Relaxed structures: Pmmn CuTe(001) on P63/mmc CuS(0001)

10 cells of CuTe(001) on 10 of CuS(0001), with [1-10] along [5-4-10]; the film is strained by +0.1% and −4.1% in the plane and +1.9% along its normal. The learned potential PET-MAD placed the film on the substrate, for up to three pairs of terminations. DFT then relaxed up to 6 Å on each side of the interface, with the rest of the substrate held and the rest of the film rigid, and the same atoms of each slab alone.

The strained slab of Pmmn CuTe(001) alone (40 Cu and 40 Te atoms), relaxed in r2SCAN+rVV10:
80
Lattice="-1.8775 9.7557 0 -11.2649 -6.5038 0 0 0 24" pbc="T T F"
Te -7.274 -3.644 6.468
Te -5.21 -1.367 6.468
Te -10.279 -1.042 6.467
Te -3.144 0.909 6.468
Te -8.213 1.234 6.469
Te -1.079 3.186 6.468
Te -6.148 3.51 6.468
Te -11.217 3.836 6.467
Te -4.083 5.788 6.469
Te -2.019 8.065 6.468
Cu -10.837 -4.612 8.126
Cu -8.778 -2.345 8.127
Cu -1.643 -0.391 8.129
Cu -6.714 -0.067 8.128
Cu -11.779 0.264 8.127
Cu -4.644 2.211 8.128
Cu -9.717 2.531 8.127
Cu -2.579 4.489 8.127
Cu -7.649 4.813 8.127
Cu -5.584 7.089 8.128
Cu -8.309 -4.785 8.727
Cu -6.243 -2.505 8.726
Cu -11.308 -2.175 8.727
Cu -4.178 -0.23 8.725
Cu -9.251 0.092 8.727
Cu -2.109 2.05 8.724
Cu -7.178 2.375 8.725
Cu -12.248 2.703 8.726
Cu -5.117 4.649 8.727
Cu -3.049 6.927 8.727
Te -9.81 -3.482 10.379
Te -2.676 -1.53 10.378
Te -7.746 -1.205 10.378
Te -0.612 0.747 10.376
Te -5.68 1.07 10.377
Te -10.75 1.398 10.379
Te -3.614 3.349 10.377
Te -8.682 3.671 10.376
Te -1.549 5.625 10.378
Te -6.62 5.949 10.378
Te -7.285 -3.646 13.56
Te -5.22 -1.37 13.56
Te -10.289 -1.045 13.56
Te -3.154 0.906 13.56
Te -8.223 1.231 13.56
Te -1.089 3.183 13.56
Te -6.158 3.508 13.56
Te -11.227 3.833 13.56
Te -4.093 5.784 13.56
Te -2.028 8.06 13.56
Cu -10.838 -4.61 15.21
Cu -8.773 -2.334 15.21
Cu -1.638 -0.383 15.21
Cu -6.708 -0.058 15.21
Cu -11.777 0.268 15.21
Cu -4.643 2.219 15.21
Cu -9.712 2.544 15.21
Cu -2.577 4.495 15.21
Cu -7.646 4.82 15.21
Cu -5.581 7.096 15.21
Cu -8.31 -4.779 15.822
Cu -6.245 -2.503 15.822
Cu -11.314 -2.178 15.822
Cu -4.18 -0.226 15.822
Cu -9.249 0.099 15.822
Cu -2.114 2.05 15.822
Cu -7.183 2.375 15.822
Cu -12.253 2.7 15.822
Cu -5.118 4.651 15.822
Cu -3.053 6.928 15.822
Te -9.822 -3.485 17.479
Te -2.688 -1.534 17.479
Te -7.757 -1.209 17.479
Te -0.622 0.743 17.479
Te -5.691 1.068 17.479
Te -10.761 1.393 17.479
Te -3.626 3.344 17.479
Te -8.695 3.669 17.479
Te -1.561 5.62 17.479
Te -6.63 5.946 17.479

The interface (100 Cu, 60 S and 40 Te atoms), relaxed in r2SCAN+rVV10:
200
Lattice="-1.8775 9.7557 0 -11.2649 -6.5038 0 0 0 40.96" pbc="T T F"
Cu -11.29 -4.348 6.615
Cu -7.535 -4.348 6.615
Cu -9.412 -1.096 6.615
Cu -5.657 -1.096 6.615
Cu -1.903 -1.096 6.615
Cu -11.29 2.156 6.615
Cu -7.535 2.156 6.615
Cu -3.78 2.156 6.615
Cu -5.657 5.407 6.615
Cu -1.903 5.407 6.615
S -9.411 -3.265 6.814
S -5.656 -3.265 6.814
S -11.289 -0.013 6.814
S -7.534 -0.014 6.814
S -3.779 -0.014 6.814
S -0.024 -0.014 6.814
S -9.411 3.238 6.814
S -5.656 3.238 6.814
S -1.901 3.238 6.814
S -3.779 6.49 6.814
S -9.41 -3.251 9
S -5.655 -3.251 9
S -11.288 0.001 9
S -7.533 0.001 9
S -3.778 0.001 9
S -0.023 0.001 9
S -9.411 3.253 9
S -5.655 3.253 9
S -1.901 3.253 9
S -3.778 6.505 9
Cu -9.412 -5.419 9.688
Cu -11.289 -2.167 9.688
Cu -7.534 -2.168 9.688
Cu -3.779 -2.167 9.688
Cu -9.412 1.084 9.688
Cu -5.657 1.084 9.688
Cu -1.902 1.084 9.688
Cu -7.534 4.336 9.688
Cu -3.779 4.336 9.688
Cu -1.902 7.588 9.688
S -9.387 -5.42 11.995
Cu -11.265 -4.336 11.995
Cu -7.51 -4.336 11.995
S -11.265 -2.168 11.995
S -7.51 -2.168 11.995
S -3.755 -2.168 11.995
Cu -9.387 -1.084 11.995
Cu -5.632 -1.084 11.995
Cu -1.878 -1.084 11.995
S -9.387 1.084 11.995
S -5.632 1.084 11.995
S -1.877 1.084 11.995
Cu -11.265 2.168 11.995
Cu -7.51 2.168 11.995
Cu -3.755 2.168 11.995
S -7.51 4.336 11.995
S -3.755 4.336 11.995
Cu -5.632 5.42 11.995
Cu -1.877 5.42 11.995
S -1.877 7.588 11.995
Cu -9.387 -5.42 14.318
Cu -11.265 -2.168 14.318
Cu -7.51 -2.168 14.318
Cu -3.755 -2.168 14.318
Cu -9.387 1.084 14.318
Cu -5.632 1.084 14.318
Cu -1.877 1.084 14.318
Cu -7.51 4.336 14.318
Cu -3.755 4.336 14.318
Cu -1.877 7.588 14.318
S -9.387 -3.252 15.014
S -5.632 -3.252 15.014
S -11.265 0 15.014
S -7.51 0 15.014
S -3.755 0 15.014
S 0 0 15.014
S -9.387 3.252 15.014
S -5.632 3.252 15.014
S -1.877 3.252 15.014
S -3.755 6.504 15.014
S -9.39 -3.263 17.104
S -11.267 -0.012 17.109
S -7.512 -0.011 17.1
S -3.757 -0.004 17.104
S -9.391 3.237 17.103
S -5.635 3.244 17.103
S -1.878 3.247 17.11
S -7.514 6.494 17.1
S -3.758 6.498 17.11
S -1.879 9.747 17.111
Cu -9.393 -1.092 17.848
Cu -5.637 -1.088 17.825
Cu -7.515 2.161 17.825
Cu -9.395 5.412 17.82
Cu -5.639 5.418 17.84
Cu -11.274 -4.339 17.868
Cu -1.887 -1.084 17.858
Cu -11.274 2.159 17.851
Cu -3.76 2.17 17.862
Cu -1.887 5.418 17.879
S -11.25 -4.325 20.14
S -9.357 -1.089 20.11
S -5.638 -1.058 20.08
S -1.897 -1.058 20.126
S -11.271 2.128 20.114
S -7.512 2.158 20.077
S -3.753 2.215 20.132
S -9.414 5.398 20.072
S -5.678 5.431 20.1
Cu -11.251 -2.155 20.191
Cu -7.487 -2.189 20.156
Cu -3.763 -2.158 20.183
Cu -5.617 1.108 20.168
Cu -1.876 1.111 20.173
Cu -7.535 4.323 20.239
Cu -3.775 4.383 20.212
S -1.874 5.427 20.155
Cu -9.383 1.076 20.317
Cu -11.274 4.296 20.317
Cu -1.901 7.594 20.36
Te -7.713 -3.728 23.531
Te -5.616 -1.513 23.537
Te -10.716 -1.166 23.516
Te -3.556 0.753 23.487
Te -8.632 1.109 23.486
Te -1.53 3.067 23.491
Te -6.569 3.396 23.484
Te -11.648 3.743 23.486
Te -4.485 5.669 23.508
Te -2.401 7.931 23.496
Cu -11.281 -4.736 25.143
Cu -2.055 -0.537 25.148
Cu -5.074 2.069 25.132
Cu -10.131 2.432 25.13
Cu -9.207 -2.443 25.188
Cu -7.12 -0.176 25.162
Cu -12.191 0.148 25.178
Cu -3.018 4.345 25.17
Cu -8.076 4.692 25.152
Cu -5.989 6.957 25.186
Cu -2.554 1.897 25.746
Cu -8.739 -4.895 25.767
Cu -6.659 -2.62 25.788
Cu -11.747 -2.305 25.751
Cu -4.58 -0.351 25.775
Cu -9.647 0.007 25.761
Cu -7.597 2.262 25.757
Cu -12.659 2.59 25.763
Cu -5.552 4.504 25.758
Cu -3.467 6.787 25.768
Te -10.25 -3.596 27.423
Te -3.078 -1.663 27.434
Te -8.175 -1.312 27.433
Te -1.033 0.625 27.414
Te -6.099 0.953 27.42
Te -11.167 1.286 27.422
Te -4.032 3.216 27.416
Te -9.108 3.557 27.415
Te -1.963 5.497 27.426
Te -7.032 5.816 27.432
Te -7.693 -3.764 30.7
Te -5.628 -1.487 30.7
Te -10.697 -1.162 30.7
Te -3.563 0.789 30.7
Te -8.632 1.114 30.7
Te -1.497 3.065 30.7
Te -6.567 3.39 30.7
Te -11.636 3.716 30.7
Te -4.501 5.667 30.7
Te -2.436 7.943 30.7
Cu -11.247 -4.728 32.35
Cu -9.181 -2.451 32.35
Cu -2.047 -0.5 32.35
Cu -7.116 -0.175 32.35
Cu -12.185 0.15 32.35
Cu -5.051 2.101 32.35
Cu -10.12 2.427 32.35
Cu -2.986 4.378 32.35
Cu -8.055 4.703 32.35
Cu -5.99 6.979 32.35
Cu -8.718 -4.896 32.962
Cu -6.653 -2.62 32.962
Cu -11.722 -2.295 32.962
Cu -4.588 -0.344 32.962
Cu -9.657 -0.019 32.962
Cu -2.523 1.932 32.962
Cu -7.592 2.258 32.962
Cu -12.661 2.583 32.962
Cu -5.527 4.534 32.962
Cu -3.461 6.81 32.962
Te -10.23 -3.602 34.619
Te -3.096 -1.651 34.619
Te -8.165 -1.326 34.619
Te -1.031 0.625 34.619
Te -6.1 0.95 34.619
Te -11.169 1.276 34.619
Te -4.035 3.227 34.619
Te -9.104 3.552 34.619
Te -1.969 5.503 34.619
Te -7.039 5.828 34.619
